Relaxed surfaces of Ti3Zn3O (Fd-3m)

Miller indices refer to the conventional cell with roughly a = 11.5 Å. A slab's termination, or an adsorbate's site, needn't be the most stable one. Unless it was free, the lattice is the bulk crystal's, which may come from another functional.

A (111) slab with Ti6ZnO3 beyond the crystal's formula (O11Ti30Zn25), relaxed in r2SCAN+rVV10:
66
Lattice="8.0333 0 0 -4.0167 6.9571 0 0 0 28.5488" pbc="T T F"
Zn 6.025 1.16 7.379
Ti 0.595 2.662 7.468
Ti 3.422 2.662 7.468
Ti 2.008 5.111 7.468
O 2.008 1.135 7.637
O -0.021 4.65 7.637
O 4.038 4.65 7.637
Ti -2.008 4.124 8.122
Ti -3.458 6.635 8.122
Ti -0.559 6.635 8.122
Zn -0.696 1.917 9.548
Zn 4.713 1.917 9.548
Zn 2.008 6.601 9.548
Ti 2.008 1.778 9.735
Ti 0.535 4.329 9.735
Ti 3.481 4.329 9.735
Zn -2.008 5.798 10.158
Zn 4.029 0.007 10.993
Zn 8.021 0.007 10.993
O 2.008 3.479 10.988
Zn 6.025 3.465 10.993
Zn 6.025 1.16 11.833
Ti 0.56 2.642 12.271
Ti 3.457 2.642 12.271
Ti 2.008 5.151 12.271
Zn 2.008 0.403 12.367
Zn -0.655 5.016 12.367
Zn 4.672 5.016 12.367
Ti 4.576 0.323 13.907
Ti 7.474 0.323 13.907
Ti 6.025 2.833 13.907
O 0 2.319 14.274
O 4.017 2.319 14.274
Zn -2.008 5.798 14.274
O 2.008 5.798 14.274
Ti 2.008 1.805 14.642
Ti 0.559 4.315 14.642
Ti 3.457 4.315 14.642
Zn -2.008 4.235 16.181
Zn -3.361 6.579 16.181
Zn -0.655 6.579 16.181
Ti -0.56 1.996 16.278
Ti 4.576 1.996 16.278
Ti 2.008 6.444 16.278
Zn 2.008 3.479 16.716
Zn 2.008 1.173 17.556
O 6.025 1.16 17.561
Zn 0.012 4.631 17.556
Zn 4.005 4.631 17.556
Zn -2.008 5.798 18.391
Ti 4.552 0.309 18.814
Ti 7.498 0.309 18.814
Ti 6.025 2.861 18.814
Zn 0.696 2.721 19
Zn 3.321 2.721 19
Zn 2.008 4.994 19
Ti 2.008 0.514 20.426
Ti -0.559 4.961 20.426
Ti 4.575 4.961 20.426
O -2.008 3.503 20.911
O -3.996 6.945 20.911
O -0.021 6.945 20.911
Ti -0.595 1.976 21.08
Ti 4.611 1.976 21.08
Ti 2.008 6.484 21.08
Zn 2.008 3.479 21.169
